Relaxed structures from a DFT study of these cases:
- MoO2Cl2 adsorbed on a full inhibitor layer of trimethoxy(phenyl)silane (bound by SiPh(OMe)3 + H* → SiC8H11O2* + CH4O; 2.1 per nm²) on amorphous SiO2 with 4.1 OH per nm²
- the reaction O-H* + MoO2Cl2 → O-MoO2Cl* + HCl at a full inhibitor layer of trimethoxy(phenyl)silane (bound by SiPh(OMe)3 + H* → SiC8H11O2* + CH4O; 2.1 per nm²) on amorphous SiO2 with 4.1 OH per nm²
- the reaction O-[C8H11O2Si]* + MoO2Cl2 → O-MoOCl2(O[C8H11O2Si])* at a full inhibitor layer of trimethoxy(phenyl)silane (bound by SiPh(OMe)3 + H* → SiC8H11O2* + CH4O; 2.1 per nm²) on amorphous SiO2 with 4.1 OH per nm²
- MoO2Cl2 adsorbed on a full inhibitor layer of trimethoxy(phenyl)silane (bound by SiPh(OMe)3 + H* → SiC8H11O2* + CH4O; 2.1 per nm²), less one molecule per cell, on amorphous SiO2 with 4.1 OH per nm²
- the reaction O-H* + MoO2Cl2 → O-MoO2Cl* + HCl at a full inhibitor layer of trimethoxy(phenyl)silane (bound by SiPh(OMe)3 + H* → SiC8H11O2* + CH4O; 2.1 per nm²), less one molecule per cell, on amorphous SiO2 with 4.1 OH per nm²
- the reaction O-[C8H11O2Si]* + MoO2Cl2 → O-MoOCl2(O[C8H11O2Si])* at a full inhibitor layer of trimethoxy(phenyl)silane (bound by SiPh(OMe)3 + H* → SiC8H11O2* + CH4O; 2.1 per nm²), less one molecule per cell, on amorphous SiO2 with 4.1 OH per nm²

They can include metastable forms and reference structures, such as a clean host or a free molecule. Learned potentials proposed many of the starting structures, and made any amorphous part.

A slab (C24Cl2H42MoO68Si32), relaxed in r2SCAN+rVV10 with the first 34 atoms held:
169
Lattice="12.0481 0 0 -0.1842 12.0409 0 0 0 30" pbc="T T F"
H 6.495 8.504 6
H 1.397 2.37 6.221
H 5.891 4.253 6.189
H 11.44 11.547 6.236
O 0.269 11.591 6.618
O 0.771 2.226 6.933
O 8.161 3.645 7.092
H 10.633 4.226 7.212
Si 6.606 3.958 7.436
Si 6.571 8.685 7.449
Si 0.771 0.764 7.654
O 7.192 10.182 7.744
H 2.94 4.14 7.884
Si 9.444 3.98 8.027
O 5.941 2.668 8.148
O 7.549 7.546 8.092
O 5.076 8.57 8.086
O 2.237 0.405 8.21
O 6.488 5.182 8.481
O 9.145 0.083 8.704
O 11.695 0.874 8.784
O 9.067 5.368 8.81
O 3.884 10.753 8.875
O 9.703 2.679 8.951
Si 7.654 6.183 8.968
Si 7.948 10.878 9.001
Si 3.326 0.06 9.346
Si 10.2 1.178 9.301
Si 4.285 9.267 9.312
O 8.806 9.659 9.647
O 2.968 8.441 9.835
O 6.863 11.426 10.101
O 5.329 9.28 10.562
O 2.308 11.819 10.685
Si 3.011 4.298 9.332
O 2.986 5.889 9.502
O 4.468 1.167 9.66
Si 5.365 2.514 9.671
O 4.381 3.748 9.992
O 1.794 3.584 10.135
O 7.318 6.45 10.524
Si 2.839 7.037 10.598
O 6.515 2.611 10.83
O 10.357 1.095 10.897
Si 9.205 9.468 11.206
O 1.397 6.827 11.324
O 10.697 10.011 11.419
O 11.722 3.289 11.56
O 4.125 7.052 11.597
Si 1.289 3.324 11.652
O 9.036 7.953 11.72
Si 7.117 11.471 11.717
O 9.037 3.172 11.757
Si 10.447 2.364 11.906
Si 4.983 8.408 11.932
O 7.985 0.844 12.046
Si 7.618 2.412 12.01
Si 7.688 7.082 11.961
Si 2.013 0.309 12.127
O 8.183 10.339 12.087
O 1.962 1.945 12.214
O 0.326 11.838 12.337
O 6.424 7.958 12.51
O 1.69 4.592 12.618
Si 11.455 10.581 12.719
Si 1.167 6.135 12.78
O 5.889 11.325 12.765
O 4.007 9.281 12.879
O 8.01 5.94 13.048
H 5.662 4.913 13.062
H 3.895 4.967 13.15
O 0.322 9.338 13.193
O 2.77 11.658 13.244
O 10.726 1.788 13.379
O 11.727 6.105 13.436
O 7.166 2.727 13.535
C 4.803 4.888 13.735
O 1.944 7.18 13.773
O 10.388 11.166 13.812
Si 3.384 10.327 13.952
H 4.804 3.934 14.27
Si 1.162 8.523 14.311
Si 10.346 0.623 14.416
Si 5.974 11.318 14.421
H 0.16 3.412 14.623
Si 8.557 5.786 14.563
O 4.846 5.993 14.642
O 9.287 4.354 14.747
O 8.853 0.961 14.913
Si 7.476 1.848 14.894
Si 11.267 6.609 14.938
O 9.688 6.927 14.86
O 2.265 9.557 14.853
O 7.182 10.376 14.892
O 4.55 10.776 14.949
O 6.271 0.783 14.996
H 1.496 2.326 15.077
C 0.974 3.244 15.328
H 1.681 4.075 15.272
O 0.046 7.964 15.346
H 8.98 3.856 15.525
O 11.417 0.719 15.647
O 7.371 5.99 15.635
H 7.696 10.637 15.678
Si 5.783 5.959 15.965
O 11.611 5.539 16.071
H 3.411 7.649 16.103
O 7.564 2.806 16.183
H 10.049 9.316 16.215
H 6.793 3.372 16.431
H 3.518 4.519 16.45
Cl 2.289 0.503 16.515
H 8.419 8.691 16.541
O 0.45 3.117 16.667
O 5.592 4.487 16.707
C 4.053 7.956 16.92
C 9.233 9.297 16.935
H 4.206 3.02 17.116
C 4.272 4.108 17.127
C 5.294 7.333 17.078
O 8.733 10.639 17.114
Mo 0.094 0.288 17.301
Si 11.776 4.465 17.274
O -0.077 10.668 17.347
H 2.693 9.459 17.624
O 10.313 3.967 17.786
H 9.333 5.815 17.783
C 3.647 8.968 17.781
H 6.105 11.355 17.828
H 9.582 8.891 17.885
H 0.058 7.282 18.017
O 10.481 0.59 18.111
H 4.079 4.482 18.134
C 6.119 7.741 18.135
H 8.393 4.409 18.317
H 7.09 7.276 18.276
C 6.442 0.221 18.404
C 9.376 4.878 18.352
Si 9.012 11.616 18.391
H 4.339 0.642 18.529
C 0.72 5.305 18.588
C 7.737 0.629 18.742
C 0.65 6.7 18.717
C 5.338 0.965 18.802
C 4.473 9.355 18.827
C 5.712 8.743 19.004
Cl 0.995 0.945 19.367
H 1.602 3.519 19.409
H 9.636 5.108 19.389
C 7.902 1.815 19.469
C 5.517 2.123 19.549
C 1.525 4.597 19.49
H 4.162 10.147 19.5
O 9.427 10.627 19.616
H 8.902 2.167 19.703
C 1.353 7.362 19.715
H 1.29 8.441 19.792
H 6.365 9.06 19.811
C 6.799 2.555 19.874
H 4.654 2.697 19.869
H 6.937 3.469 20.441
C 2.237 5.261 20.482
C 2.151 6.644 20.596
H 10.686 11.751 20.835
C 9.811 11.099 20.904
H 2.859 4.698 21.169
H 2.712 7.162 21.366
H 8.99 11.645 21.378
H 10.061 10.231 21.514

A slab (C24Cl2H42MoO68Si32), relaxed in r2SCAN+rVV10 with the first 34 atoms held:
169
Lattice="12.0481 0 0 -0.1842 12.0409 0 0 0 30" pbc="T T F"
H 6.495 8.504 6
H 1.397 2.37 6.221
H 5.891 4.253 6.189
H 11.44 11.547 6.236
O 0.269 11.591 6.618
O 0.771 2.226 6.933
O 8.161 3.645 7.092
H 10.633 4.226 7.212
Si 6.606 3.958 7.436
Si 6.571 8.685 7.449
Si 0.771 0.764 7.654
O 7.192 10.182 7.744
H 2.94 4.14 7.884
Si 9.444 3.98 8.027
O 5.941 2.668 8.148
O 7.549 7.546 8.092
O 5.076 8.57 8.086
O 2.237 0.405 8.21
O 6.488 5.182 8.481
O 9.145 0.083 8.704
O 11.695 0.874 8.784
O 9.067 5.368 8.81
O 3.884 10.753 8.875
O 9.703 2.679 8.951
Si 7.654 6.183 8.968
Si 7.948 10.878 9.001
Si 3.326 0.06 9.346
Si 10.2 1.178 9.301
Si 4.285 9.267 9.312
O 8.806 9.659 9.647
O 2.968 8.441 9.835
O 6.863 11.426 10.101
O 5.329 9.28 10.562
O 2.308 11.819 10.685
Si 3.01 4.298 9.332
O 2.985 5.888 9.502
O 4.468 1.167 9.66
Si 5.365 2.514 9.671
O 4.38 3.748 9.992
O 1.792 3.582 10.134
O 7.316 6.448 10.525
Si 2.837 7.037 10.597
O 6.516 2.612 10.828
O 10.355 1.097 10.898
Si 9.204 9.464 11.206
O 1.396 6.828 11.324
O 10.7 9.995 11.42
O 11.721 3.292 11.561
O 4.123 7.054 11.597
Si 1.289 3.325 11.651
O 9.03 7.95 11.723
Si 7.118 11.471 11.717
O 9.036 3.172 11.761
Si 10.447 2.364 11.908
Si 4.981 8.409 11.931
O 7.982 0.845 12.047
Si 7.615 2.414 12.011
Si 7.683 7.077 11.964
Si 2.006 0.309 12.124
O 8.186 10.341 12.086
O 1.958 1.944 12.213
O 0.318 11.837 12.326
O 6.42 7.955 12.513
O 1.696 4.592 12.615
Si 11.456 10.576 12.716
Si 1.169 6.134 12.78
O 5.891 11.321 12.765
O 4.004 9.283 12.877
O 8.002 5.936 13.053
H 5.663 4.913 13.231
H 3.907 5.117 13.207
O 0.337 9.345 13.197
O 2.756 11.655 13.246
O 10.729 1.785 13.378
O 11.728 6.101 13.433
O 7.157 2.73 13.535
C 4.764 4.96 13.848
O 1.946 7.177 13.774
O 10.383 11.16 13.802
Si 3.379 10.329 13.949
Si 1.166 8.519 14.316
Si 10.341 0.616 14.408
H 4.65 4.007 14.376
Si 5.974 11.317 14.422
H 0.19 3.494 14.615
Si 8.561 5.771 14.563
O 9.301 4.341 14.73
O 4.838 6.054 14.767
O 8.847 0.959 14.904
Si 7.473 1.849 14.893
Si 11.269 6.603 14.935
O 9.689 6.916 14.859
O 2.275 9.548 14.863
O 7.174 10.368 14.897
O 4.545 10.782 14.945
O 6.269 0.782 14.995
H 1.398 2.261 15.036
C 0.971 3.217 15.322
H 1.763 3.971 15.308
O 0.041 7.962 15.342
H 9.014 3.849 15.52
O 11.406 0.702 15.642
O 7.389 5.954 15.651
H 7.694 10.625 15.681
H 3.808 8.102 16.035
O 11.62 5.534 16.068
Si 5.819 5.965 16.056
O 7.568 2.8 16.185
H 9.899 9.227 16.153
Cl 2.268 0.495 16.522
H 6.8 3.358 16.455
O 0.416 3.091 16.647
H 3.533 4.687 16.691
H 8.328 8.64 16.744
O 5.615 4.49 16.783
C 4.354 8.195 16.965
C 9.191 9.264 16.978
O 8.729 10.624 17.123
H 4.154 3.089 17.177
C 5.407 7.316 17.228
Mo 0.071 0.267 17.299
C 4.302 4.165 17.27
Si 11.788 4.456 17.267
O -0.113 10.647 17.33
H 3.191 9.865 17.641
O 10.328 3.982 17.809
H 9.348 5.83 17.808
H 6.11 11.295 17.837
H 0.329 7.272 17.888
H 9.666 8.921 17.897
C 4.001 9.183 17.875
O 10.46 0.59 18.101
H 4.211 4.464 18.315
C 6.425 0.165 18.41
H 8.426 4.431 18.393
C 9.41 4.902 18.39
C 6.102 7.448 18.438
Si 8.997 11.611 18.394
H 4.312 0.525 18.558
C 0.792 5.267 18.552
C 0.867 6.667 18.611
C 7.711 0.608 18.739
H 6.926 6.778 18.667
C 5.303 0.875 18.82
C 4.693 9.292 19.075
Cl 0.973 0.88 19.38
H 9.703 5.147 19.416
C 5.748 8.429 19.355
C 7.849 1.798 19.465
H 1.491 3.443 19.463
C 1.524 4.526 19.489
C 5.456 2.036 19.57
C 1.644 7.301 19.572
H 1.693 8.383 19.595
O 9.421 10.64 19.63
H 8.841 2.176 19.694
H 4.421 10.06 19.79
C 6.728 2.506 19.881
H 4.579 2.579 19.904
H 6.296 8.524 20.286
C 2.307 5.16 20.446
H 6.845 3.421 20.45
C 2.371 6.549 20.486
C 9.746 11.131 20.927
H 10.59 11.824 20.881
H 2.871 4.57 21.16
H 2.991 7.045 21.224
H 8.886 11.638 21.375
H 10.02 10.278 21.546

A slab (C16Cl2H32MoO66Si31), relaxed in r2SCAN+rVV10 with the first 34 atoms held:
148
Lattice="12.0481 0 0 -0.1842 12.0409 0 0 0 30" pbc="T T F"
H 6.495 8.504 6
H 1.397 2.37 6.221
H 5.891 4.253 6.189
H 11.44 11.547 6.235
O 0.269 11.591 6.618
O 0.771 2.226 6.933
O 8.161 3.645 7.092
H 10.633 4.226 7.212
Si 6.606 3.958 7.436
Si 6.571 8.685 7.449
Si 0.771 0.764 7.654
O 7.192 10.182 7.744
H 2.94 4.14 7.884
Si 9.444 3.98 8.027
O 5.941 2.668 8.148
O 7.549 7.546 8.092
O 5.076 8.57 8.086
O 2.237 0.405 8.21
O 6.488 5.182 8.481
O 9.145 0.083 8.704
O 11.695 0.874 8.784
O 9.067 5.368 8.81
O 3.884 10.753 8.875
O 9.703 2.679 8.951
Si 7.654 6.183 8.968
Si 7.948 10.878 9.001
Si 3.326 0.06 9.346
Si 10.2 1.178 9.301
Si 4.285 9.267 9.312
O 8.806 9.659 9.647
O 2.968 8.441 9.835
O 6.863 11.426 10.101
O 5.329 9.28 10.562
O 2.308 11.819 10.685
Si 3.015 4.298 9.33
O 3.032 5.893 9.462
O 4.47 1.162 9.659
Si 5.364 2.512 9.666
O 4.377 3.739 9.996
O 1.796 3.614 10.156
O 7.315 6.458 10.519
Si 2.858 7.023 10.571
O 6.526 2.616 10.803
O 10.337 1.093 10.904
Si 9.185 9.481 11.217
O 1.403 6.791 11.254
O 11.712 3.261 11.544
O 10.664 10.034 11.47
O 4.13 7.035 11.587
Si 1.275 3.317 11.662
O 9.016 7.971 11.739
Si 7.089 11.494 11.708
O 9.028 3.168 11.788
Si 10.437 2.354 11.928
Si 4.98 8.396 11.924
O 7.966 0.857 12.046
Si 7.595 2.426 12.011
Si 7.682 7.072 11.961
Si 2.002 0.299 12.13
O 8.149 10.348 12.109
O 1.966 1.94 12.218
O 0.302 11.86 12.33
O 6.417 7.942 12.518
O 1.626 4.585 12.647
Si 1.121 6.142 12.714
O 5.839 11.356 12.72
Si 11.43 10.62 12.761
O 4.002 9.274 12.855
O 8.025 5.919 13.021
H 5.561 4.895 13.277
O 11.645 6.212 13.275
O 0.302 9.39 13.252
O 2.725 11.62 13.264
O 10.737 1.805 13.415
H 3.793 4.861 13.393
O 7.058 2.756 13.502
O 1.9 7.166 13.717
O 10.36 11.22 13.85
C 4.715 4.836 13.965
Si 3.37 10.286 13.954
Si 1.148 8.501 14.311
H 7.898 10.241 14.31
Si 5.932 11.319 14.381
Si 10.251 0.672 14.452
H 4.773 3.886 14.507
Si 8.534 5.728 14.546
O 9.206 4.264 14.647
O 8.724 0.997 14.81
Si 11.271 6.577 14.837
O 6.181 0.784 14.943
Si 7.359 1.888 14.872
O 4.714 5.946 14.86
O 9.686 6.831 14.922
O 2.303 9.467 14.858
O 7.12 10.347 14.866
O 4.538 10.747 14.943
H 2.017 1.957 15.083
H 2.223 3.713 15.268
O 0.03 7.915 15.333
H 9.406 3.969 15.556
O 7.325 5.982 15.566
O 11.157 0.815 15.816
C 1.908 2.795 15.769
O 11.811 5.386 15.772
H 11.712 1.658 15.914
O 0.524 2.88 16.144
Si 5.791 6.056 16.071
O 7.397 2.763 16.209
O 0.973 11.316 16.417
H 6.722 3.426 16.467
H 2.521 2.619 16.655
H 3.291 7.429 16.735
Si 11.869 4.197 16.852
Cl 9.609 10.531 16.946
O 5.698 4.689 17.006
C 5.426 7.602 16.988
O 10.326 3.748 17.109
C 4.099 8.019 17.158
H 7.488 8.114 17.362
Mo 11.681 11.425 17.434
H 3.657 4.724 17.468
C 6.451 8.399 17.51
H 0.678 6.836 17.849
C 3.804 9.196 17.831
C 4.621 4.474 17.919
H 2.774 9.521 17.927
H 9.549 2.062 18.015
H 4.62 3.42 18.199
C 6.157 9.576 18.186
C 9.76 3.103 18.258
C 0.787 4.73 18.322
C 4.835 9.973 18.347
O 11.98 0.792 18.36
H 8.829 3.611 18.5
C 1.051 6.089 18.543
H 6.963 10.192 18.569
H 4.757 5.086 18.813
H 4.606 10.9 18.86
Cl 0.101 9.805 18.973
H 1.108 2.732 19.075
H 10.446 3.152 19.105
C 1.296 3.79 19.23
C 1.8 6.496 19.64
H 2.007 7.549 19.79
C 2.04 4.199 20.329
C 2.291 5.552 20.534
H 2.424 3.463 21.026
H 2.877 5.871 21.389

A slab (C16Cl2H32MoO66Si31), relaxed in r2SCAN+rVV10 with the first 34 atoms held:
148
Lattice="12.0481 0 0 -0.1842 12.0409 0 0 0 30" pbc="T T F"
H 6.495 8.504 6
H 1.397 2.37 6.221
H 5.891 4.253 6.189
H 11.44 11.547 6.235
O 0.269 11.591 6.618
O 0.771 2.226 6.933
O 8.161 3.645 7.092
H 10.633 4.226 7.212
Si 6.606 3.958 7.436
Si 6.571 8.685 7.449
Si 0.771 0.764 7.654
O 7.192 10.182 7.744
H 2.94 4.14 7.884
Si 9.444 3.98 8.027
O 5.941 2.668 8.148
O 7.549 7.546 8.092
O 5.076 8.57 8.086
O 2.237 0.405 8.21
O 6.488 5.182 8.481
O 9.145 0.083 8.704
O 11.695 0.874 8.784
O 9.067 5.368 8.81
O 3.884 10.753 8.875
O 9.703 2.679 8.951
Si 7.654 6.183 8.968
Si 7.948 10.878 9.001
Si 3.326 0.06 9.346
Si 10.2 1.178 9.301
Si 4.285 9.267 9.312
O 8.806 9.659 9.647
O 2.968 8.441 9.835
O 6.863 11.426 10.101
O 5.329 9.28 10.562
O 2.308 11.819 10.685
Si 3.018 4.3 9.331
O 3.027 5.894 9.467
O 4.471 1.162 9.659
Si 5.367 2.51 9.671
O 4.381 3.74 9.994
O 1.798 3.614 10.153
O 7.314 6.46 10.517
Si 2.854 7.025 10.576
O 6.522 2.603 10.819
O 10.339 1.091 10.902
Si 9.189 9.476 11.212
O 1.401 6.798 11.265
O 11.71 3.265 11.534
O 10.668 10.037 11.451
O 4.131 7.037 11.587
Si 1.272 3.322 11.657
O 9.02 7.966 11.737
Si 7.093 11.488 11.708
O 9.028 3.163 11.784
Si 10.439 2.353 11.925
Si 4.979 8.398 11.926
Si 7.601 2.414 12.023
Si 7.679 7.073 11.96
Si 2.009 0.304 12.13
O 7.976 0.845 12.056
O 8.15 10.339 12.106
O 1.965 1.945 12.213
O 0.312 11.857 12.335
O 6.418 7.95 12.517
O 1.621 4.59 12.643
Si 1.121 6.147 12.727
Si 11.432 10.618 12.745
O 5.846 11.344 12.723
O 3.995 9.27 12.86
O 8.014 5.92 13.021
H 5.595 4.839 13.225
O 0.301 9.38 13.226
H 3.826 4.814 13.301
O 11.649 6.207 13.303
O 2.747 11.636 13.259
O 10.745 1.808 13.408
O 7.091 2.732 13.525
O 1.904 7.174 13.726
O 10.357 11.215 13.828
C 4.734 4.79 13.894
Si 3.376 10.296 13.952
Si 1.145 8.511 14.303
H 7.901 10.202 14.255
H 4.775 3.845 14.447
Si 5.954 11.298 14.383
Si 10.305 0.667 14.46
Si 8.519 5.752 14.551
O 9.202 4.295 14.662
H 2.13 2.481 14.772
O 4.718 5.908 14.777
O 7.151 10.324 14.847
O 8.792 1.007 14.874
Si 7.405 1.869 14.898
Si 11.25 6.606 14.853
O 9.664 6.87 14.904
O 2.277 9.507 14.852
O 4.553 10.736 14.942
O 6.236 0.753 14.961
H 2.148 4.168 15.326
O 0.023 7.942 15.329
C 1.956 3.134 15.625
H 9.401 3.969 15.56
O 7.302 6.01 15.563
O 11.317 0.773 15.752
H 11.845 1.624 15.815
O 11.744 5.445 15.842
O 0.589 2.975 16.042
Si 5.749 6.041 16.026
O 7.408 2.761 16.226
H 2.622 2.852 16.44
H 6.721 3.419 16.457
Si 11.849 4.185 16.839
Cl 1.714 12.005 16.774
H 3.189 7.207 16.872
C 5.317 7.575 16.935
Cl 9.828 10.438 16.909
O 5.657 4.67 16.952
O 10.351 3.591 17.064
H 7.348 8.272 17.137
C 3.975 7.878 17.207
C 6.305 8.472 17.359
H 3.652 4.749 17.556
Mo 11.694 11.537 17.663
C 4.634 4.444 17.925
C 3.631 9.039 17.885
H 0.532 6.805 17.993
C 5.961 9.638 18.032
H 4.61 3.377 18.147
H 2.588 9.271 18.074
H 9.215 2.344 18.231
C 9.662 3.333 18.295
C 0.736 4.683 18.34
C 4.626 9.92 18.294
H 6.737 10.333 18.331
H 8.876 4.079 18.418
O 11.437 0.793 18.639
C 0.952 6.036 18.634
O 0.169 10.353 18.739
H 4.853 5 18.837
H 4.354 10.837 18.804
H 1.154 2.658 18.967
H 10.352 3.373 19.138
C 1.306 3.713 19.178
C 1.716 6.41 19.732
H 1.882 7.46 19.94
C 2.07 4.087 20.275
C 2.276 5.436 20.55
H 2.509 3.328 20.912
H 2.883 5.728 21.399

A slab (C16Cl2H32MoO66Si31), relaxed in r2SCAN+rVV10 with the first 34 atoms held:
148
Lattice="12.0481 0 0 -0.1842 12.0409 0 0 0 30" pbc="T T F"
H 6.495 8.504 6
H 1.397 2.37 6.221
H 5.891 4.253 6.189
H 11.44 11.547 6.235
O 0.269 11.591 6.618
O 0.771 2.226 6.933
O 8.161 3.645 7.092
H 10.633 4.226 7.212
Si 6.606 3.958 7.436
Si 6.571 8.685 7.449
Si 0.771 0.764 7.654
O 7.192 10.182 7.744
H 2.94 4.14 7.884
Si 9.444 3.98 8.027
O 5.941 2.668 8.148
O 7.549 7.546 8.092
O 5.076 8.57 8.086
O 2.237 0.405 8.21
O 6.488 5.182 8.481
O 9.145 0.083 8.704
O 11.695 0.874 8.784
O 9.067 5.368 8.81
O 3.884 10.753 8.875
O 9.703 2.679 8.951
Si 7.654 6.183 8.968
Si 7.948 10.878 9.001
Si 3.326 0.06 9.346
Si 10.2 1.178 9.301
Si 4.285 9.267 9.312
O 8.806 9.659 9.647
O 2.968 8.441 9.835
O 6.863 11.426 10.101
O 5.329 9.28 10.562
O 2.308 11.819 10.685
Si 3.017 4.3 9.33
O 3.024 5.894 9.469
O 4.471 1.163 9.659
Si 5.366 2.512 9.67
O 4.38 3.741 9.996
O 1.795 3.611 10.149
O 7.312 6.461 10.518
Si 2.853 7.026 10.578
O 6.523 2.611 10.816
O 10.341 1.093 10.903
Si 9.189 9.477 11.214
O 1.4 6.801 11.268
O 11.711 3.268 11.537
O 10.669 10.035 11.452
O 4.129 7.037 11.591
Si 1.274 3.323 11.656
O 9.018 7.967 11.738
Si 7.093 11.49 11.708
O 9.03 3.167 11.786
Si 10.441 2.354 11.927
Si 4.978 8.399 11.926
O 7.974 0.85 12.048
Si 7.602 2.419 12.02
Si 7.679 7.073 11.961
Si 2.009 0.306 12.13
O 8.152 10.343 12.107
O 1.968 1.946 12.213
O 0.311 11.86 12.331
O 6.416 7.947 12.52
O 1.629 4.591 12.641
Si 1.124 6.146 12.729
Si 11.435 10.618 12.745
O 5.846 11.35 12.726
O 3.995 9.275 12.858
O 8.013 5.918 13.022
O 0.31 9.382 13.221
H 5.58 4.826 13.315
O 11.654 6.201 13.308
O 2.744 11.638 13.263
O 10.75 1.806 13.409
H 3.809 4.802 13.386
O 7.086 2.736 13.52
O 1.908 7.174 13.729
O 10.363 11.213 13.833
C 4.717 4.776 13.981
Si 3.376 10.298 13.954
Si 1.148 8.512 14.303
H 7.913 10.224 14.278
Si 5.953 11.305 14.386
Si 10.3 0.667 14.459
H 4.755 3.829 14.532
Si 8.523 5.749 14.55
O 9.212 4.293 14.661
H 2.072 2.48 14.781
O 8.779 0.999 14.853
Si 7.4 1.872 14.892
O 4.698 5.891 14.869
Si 11.252 6.606 14.856
O 9.666 6.871 14.902
O 2.28 9.506 14.856
O 7.15 10.333 14.855
O 4.554 10.738 14.944
O 6.225 0.763 14.962
O 0.022 7.948 15.326
H 2.131 4.153 15.371
H 9.394 3.966 15.563
O 7.31 5.997 15.569
C 1.926 3.117 15.651
O 11.289 0.779 15.765
H 11.81 1.634 15.843
O 11.748 5.451 15.852
O 0.564 2.973 16.089
Si 5.772 6.044 16.079
O 7.42 2.759 16.222
H 2.601 2.806 16.448
H 6.736 3.412 16.477
Cl 1.668 11.97 16.805
Si 11.835 4.203 16.868
H 3.235 7.265 16.888
Cl 9.781 10.447 16.922
O 5.71 4.69 17.035
C 5.367 7.594 16.972
O 10.333 3.625 17.098
C 4.029 7.922 17.232
H 7.408 8.258 17.185
C 6.367 8.475 17.399
H 3.68 4.704 17.556
Mo 11.637 11.552 17.692
C 3.7 9.09 17.904
C 4.661 4.473 17.982
H 0.594 6.826 17.981
H 2.66 9.342 18.084
C 6.038 9.649 18.065
H 9.249 2.408 18.347
H 4.682 3.422 18.272
C 9.621 3.429 18.328
C 4.706 9.956 18.318
H 8.78 4.123 18.356
C 0.723 4.706 18.368
H 6.824 10.332 18.368
O 11.38 0.833 18.633
C 0.977 6.056 18.644
O 0.089 10.388 18.8
H 4.448 10.878 18.825
H 4.812 5.097 18.864
H 1.061 2.681 19.041
H 10.276 3.599 19.183
C 1.245 3.734 19.234
C 1.728 6.425 19.753
H 1.921 7.473 19.949
C 1.994 4.103 20.343
C 2.236 5.449 20.601
H 2.391 3.342 21.006
H 2.825 5.736 21.464

A slab (C16H32O64Si31), relaxed in r2SCAN+rVV10 with the first 34 atoms held:
143
Lattice="12.0481 0 0 -0.1842 12.0409 0 0 0 30" pbc="T T F"
H 6.495 8.504 6
H 1.397 2.37 6.221
H 5.891 4.253 6.189
H 11.44 11.547 6.236
O 0.269 11.591 6.618
O 0.771 2.226 6.933
O 8.161 3.645 7.092
H 10.633 4.226 7.212
Si 6.606 3.958 7.436
Si 6.571 8.685 7.449
Si 0.771 0.764 7.654
O 7.192 10.182 7.744
H 2.94 4.14 7.884
Si 9.444 3.98 8.027
O 5.941 2.668 8.148
O 7.549 7.546 8.092
O 5.076 8.57 8.086
O 2.237 0.405 8.21
O 6.488 5.182 8.481
O 9.145 0.083 8.704
O 11.695 0.874 8.784
O 9.067 5.368 8.81
O 3.884 10.753 8.875
O 9.703 2.679 8.951
Si 7.654 6.183 8.968
Si 7.948 10.878 9.001
Si 3.326 0.06 9.346
Si 10.2 1.178 9.301
Si 4.285 9.267 9.312
O 8.806 9.659 9.647
O 2.968 8.441 9.835
O 6.863 11.426 10.101
O 5.329 9.28 10.562
O 2.308 11.819 10.685
Si 3.02 4.3 9.332
O 3.027 5.895 9.468
O 4.469 1.164 9.658
Si 5.367 2.509 9.67
O 4.386 3.743 9.994
O 1.805 3.619 10.163
O 7.323 6.451 10.524
Si 2.857 7.027 10.576
O 6.518 2.597 10.824
O 10.344 1.091 10.9
Si 9.197 9.475 11.21
O 1.408 6.802 11.275
O 10.674 10.039 11.445
O 11.708 3.276 11.523
O 4.137 7.039 11.582
Si 1.269 3.327 11.664
O 9.034 7.963 11.732
Si 7.1 11.48 11.706
O 9.026 3.165 11.763
Si 10.44 2.359 11.916
Si 4.987 8.395 11.926
Si 7.609 2.406 12.017
Si 7.695 7.071 11.963
Si 2.007 0.306 12.131
O 7.981 0.837 12.055
O 8.151 10.328 12.103
O 1.956 1.946 12.216
O 0.319 11.843 12.352
O 6.43 7.95 12.511
O 1.618 4.594 12.656
Si 1.127 6.155 12.737
O 5.854 11.332 12.724
Si 11.415 10.618 12.757
H 5.671 4.772 12.856
O 4 9.263 12.866
H 3.905 4.812 12.954
O 8.044 5.932 13.039
O 0.264 9.366 13.248
O 11.655 6.215 13.315
O 2.764 11.648 13.254
O 10.74 1.818 13.393
O 7.119 2.72 13.526
C 4.818 4.755 13.536
O 1.905 7.191 13.736
O 10.323 11.214 13.815
Si 3.38 10.302 13.945
H 4.829 3.817 14.097
Si 1.134 8.523 14.319
H 7.92 10.207 14.265
O 4.859 5.883 14.407
Si 5.968 11.286 14.381
Si 10.354 0.677 14.472
Si 8.541 5.724 14.566
O 9.229 4.267 14.656
O 2.259 9.544 14.849
O 8.832 1.016 14.911
Si 7.439 1.853 14.894
Si 11.278 6.582 14.875
O 7.162 10.309 14.851
O 4.561 10.734 14.94
O 6.267 0.738 14.959
O 9.689 6.824 14.969
H 2.422 2.204 15.083
H 2.358 3.975 15.165
O 0.038 7.924 15.36
H 9.474 3.949 15.545
O 7.302 5.95 15.571
O 11.377 0.706 15.713
C 2.175 3.052 15.719
H 11.924 1.507 15.828
O 11.819 5.405 15.83
Si 5.688 5.955 15.792
O 0.789 2.941 16.079
O 7.373 2.771 16.213
H 6.625 3.395 16.308
H 2.804 3.034 16.612
O 5.345 4.559 16.622
H 3.078 6.975 16.627
C 5.181 7.447 16.735
Si -0.054 4.144 16.809
O 10.489 3.559 17.042
C 3.824 7.67 17.004
H 7.171 8.229 16.995
C 6.118 8.369 17.214
C 3.416 8.78 17.729
H 10.519 1.649 17.865
H 2.36 8.954 17.904
C 5.71 9.481 17.939
H 9.016 2.576 18.048
C 5.156 4.495 18.037
C 10.101 2.636 18.069
H 0.598 6.768 18.05
C 4.36 9.686 18.197
H 4.973 3.452 18.298
C 0.835 4.647 18.346
H 4.297 5.097 18.341
H 6.446 10.199 18.283
H 6.045 4.845 18.568
C 1.002 5.993 18.694
H 4.041 10.564 18.746
H 1.289 2.619 18.929
H 10.438 2.995 19.045
C 1.389 3.67 19.186
C 1.695 6.35 19.844
H 1.828 7.396 20.093
C 2.076 4.024 20.339
C 2.229 5.367 20.668
H 2.498 3.257 20.977
H 2.771 5.647 21.564
